Relaxed structures: Fm-3m Au(111) on P42/mnm SnO2(100)

10 cells of Au(111) on 5 of SnO2(100), with [21-3] along [012]; the film is strained by +4.5% and −0.4% in the plane and −2.7% along its normal. The learned potential PET-MAD placed the film on the substrate, for up to three pairs of terminations. DFT then relaxed up to 6 Å on each side of the interface, with the rest of the substrate held and the rest of the film rigid, and the same atoms of each slab alone.

The interface (Au50O80Sn40), relaxed in r2SCAN+rVV10:
170
Lattice="-6.4097 4.7519 0 -3.2048 -9.5039 0 0 0 43.2" pbc="T T F"
O -3.206 -7.779 6.533
O -6.411 -3.027 6.533
O -3.206 -3.027 6.533
O -6.41 1.725 6.533
O -3.206 1.725 6.533
Sn -4.808 -7.183 7.567
Sn -8.013 -2.431 7.567
Sn -4.808 -2.431 7.567
Sn -1.603 -2.431 7.567
Sn -4.808 2.321 7.567
O -6.41 -6.079 8.427
O -3.205 -6.079 8.427
O -6.41 -1.327 8.427
O -3.205 -1.327 8.427
O -6.41 3.425 8.427
O -8.013 -3.779 9.084
O -4.809 -3.779 9.084
O -1.604 -3.779 9.084
O -4.809 0.973 9.084
O -1.604 0.973 9.084
Sn -3.206 -9.499 9.969
Sn -6.411 -4.747 9.969
Sn -3.206 -4.747 9.969
Sn -6.411 0.005 9.969
Sn -3.206 0.005 9.969
O -8.013 -5.681 10.877
O -4.809 -5.681 10.877
O -8.013 -0.93 10.877
O -4.809 -0.93 10.877
O -1.604 -0.93 10.877
O -3.205 -8.053 11.428
O -6.41 -3.301 11.428
O -3.205 -3.301 11.428
O -6.41 1.451 11.428
O -3.205 1.451 11.428
Sn -4.807 -7.128 12.341
Sn -8.012 -2.376 12.341
Sn -4.807 -2.376 12.341
Sn -1.602 -2.376 12.341
Sn -4.807 2.376 12.341
O -6.41 -6.204 13.264
O -3.205 -6.204 13.264
O -6.41 -1.452 13.264
O -3.205 -1.452 13.264
O -6.41 3.3 13.264
O -8.012 -3.828 13.793
O -4.807 -3.828 13.793
O -1.602 -3.828 13.793
O -4.807 0.923 13.793
O -1.602 0.924 13.793
Sn -6.41 -4.752 14.717
Sn -3.205 -4.752 14.717
Sn -6.41 0 14.717
Sn -3.205 0 14.717
Sn 0 0 14.717
O -8.012 -5.676 15.64
O -4.807 -5.676 15.64
O -8.012 -0.924 15.64
O -4.807 -0.923 15.64
O -1.602 -0.923 15.64
O -3.205 -8.052 16.169
O -6.41 -3.299 16.169
O -3.205 -3.3 16.169
O -6.41 1.452 16.169
O -3.205 1.452 16.169
Sn -4.807 -7.128 17.093
Sn -8.012 -2.376 17.093
Sn -4.807 -2.376 17.093
Sn -1.602 -2.376 17.093
Sn -4.807 2.376 17.093
O -6.41 -6.204 18.017
O -3.205 -6.204 18.017
O -6.41 -1.452 18.017
O -3.205 -1.452 18.017
O -6.41 3.3 18.017
O -8.012 -3.828 18.545
O -4.807 -3.828 18.545
O -1.602 -3.828 18.545
O -4.807 0.923 18.545
O -1.602 0.924 18.545
Sn -6.41 -4.752 19.469
Sn -3.205 -4.752 19.469
Sn -6.41 0 19.469
Sn -3.205 0 19.469
Sn 0 0 19.469
O -8.011 -5.669 20.374
O -4.809 -5.683 20.373
O -4.807 -0.952 20.363
O -8.006 -0.95 20.375
O -1.606 -0.935 20.357
O -3.219 -8.089 20.954
O -6.407 -3.348 20.954
O -3.188 -3.344 20.959
O -6.393 1.441 20.955
O -3.228 1.441 20.958
Sn -4.825 -7.113 21.84
Sn -8.012 -2.416 21.844
Sn -4.804 -2.407 21.826
Sn -1.584 -2.347 21.827
Sn -4.813 2.455 21.87
O -3.188 -6.158 22.674
O -6.393 -6.108 22.744
O -6.399 -1.419 22.691
O -3.221 -1.397 22.667
O -6.439 3.418 22.72
O -4.79 -3.699 23.44
O -1.595 -3.682 23.39
O -4.817 1.057 23.367
O -1.625 1.073 23.414
O -7.995 -3.711 23.455
Sn -6.399 -0.03 24.137
Sn -3.216 -0.027 24.127
Sn -3.184 -4.806 24.154
Sn -3.215 -9.491 24.318
Sn -6.409 -4.816 24.364
O -8.077 -5.855 25.047
O -4.692 -5.706 25.134
O -1.7 -0.892 25.111
O -7.959 -0.811 25.134
O -4.804 -0.741 25.195
Au -3.099 -8.212 26.947
Au -6.629 -4.112 27.069
Au -5.89 -7.335 27.21
Au -1.465 -3.362 27.239
Au -4.308 -2.523 27.192
Au -5.474 3.236 27.227
Au -3.812 -5.319 27.332
Au -7.367 -1.447 27.285
Au -2.112 -0.607 27.331
Au -5.043 0.462 27.274
Au -4.224 -7.007 29.522
Au -7.068 -5.964 29.492
Au -4.962 -4.071 29.54
Au -7.818 -3.149 29.5
Au -5.588 -1.249 29.494
Au -0.344 -0.286 29.5
Au -3.308 0.645 29.543
Au -6.171 1.652 29.522
Au -2.062 -5.009 29.552
Au -2.689 -2.189 29.553
Au -2.587 -6.671 31.806
Au -5.471 -5.721 31.806
Au -8.355 -4.771 31.806
Au -3.228 -3.82 31.806
Au -6.112 -2.87 31.806
Au -0.984 -1.919 31.806
Au -3.869 -0.969 31.806
Au -6.753 -0.019 31.806
Au -1.625 0.932 31.806
Au -4.51 1.882 31.806
Au -3.128 -8.275 34.106
Au -6.012 -7.325 34.106
Au -3.769 -5.424 34.106
Au -6.653 -4.473 34.106
Au -1.525 -3.523 34.106
Au -4.41 -2.573 34.106
Au -7.294 -1.622 34.106
Au -2.166 -0.672 34.106
Au -5.051 0.279 34.106
Au -5.692 3.13 34.106
Au -4.308 -7.021 36.457
Au -7.193 -6.07 36.457
Au -2.065 -5.12 36.457
Au -4.949 -4.17 36.457
Au -7.834 -3.219 36.457
Au -2.706 -2.269 36.457
Au -5.59 -1.318 36.457
Au -0.463 -0.368 36.457
Au -3.347 0.582 36.457
Au -6.231 1.533 36.457

The strained slab of Fm-3m Au(111) alone (Au50), relaxed in r2SCAN+rVV10:
50
Lattice="-6.4097 4.7519 0 -3.2048 -9.5039 0 0 0 22.4" pbc="T T F"
Au -3.047 -8.011 6.591
Au -5.934 -7.06 6.591
Au -3.689 -5.159 6.591
Au -6.57 -4.208 6.592
Au -1.445 -3.257 6.59
Au -4.327 -2.307 6.591
Au -7.217 -1.357 6.592
Au -2.084 -0.406 6.591
Au -4.972 0.542 6.591
Au -5.609 3.394 6.591
Au -4.251 -6.791 8.914
Au -7.135 -5.84 8.915
Au -2.008 -4.889 8.914
Au -4.89 -3.939 8.914
Au -7.776 -2.989 8.914
Au -2.647 -2.038 8.914
Au -5.533 -1.089 8.913
Au -0.404 -0.138 8.914
Au -3.29 0.813 8.914
Au -6.174 1.763 8.914
Au -2.561 -6.503 11.2
Au -5.446 -5.553 11.2
Au -8.33 -4.602 11.2
Au -3.202 -3.652 11.2
Au -6.087 -2.702 11.2
Au -0.959 -1.751 11.2
Au -3.843 -0.801 11.2
Au -6.728 0.15 11.2
Au -1.6 1.1 11.2
Au -4.484 2.05 11.2
Au -3.102 -8.107 13.5
Au -5.987 -7.156 13.5
Au -3.743 -5.256 13.5
Au -6.628 -4.305 13.5
Au -1.5 -3.355 13.5
Au -4.384 -2.404 13.5
Au -7.269 -1.454 13.5
Au -2.141 -0.504 13.5
Au -5.025 0.447 13.5
Au -5.666 3.298 13.5
Au -4.283 -6.853 15.851
Au -7.167 -5.902 15.851
Au -2.04 -4.952 15.851
Au -4.924 -4.001 15.851
Au -7.808 -3.051 15.851
Au -2.68 -2.101 15.851
Au -5.565 -1.15 15.851
Au -0.437 -0.2 15.851
Au -3.321 0.751 15.851
Au -6.206 1.701 15.851
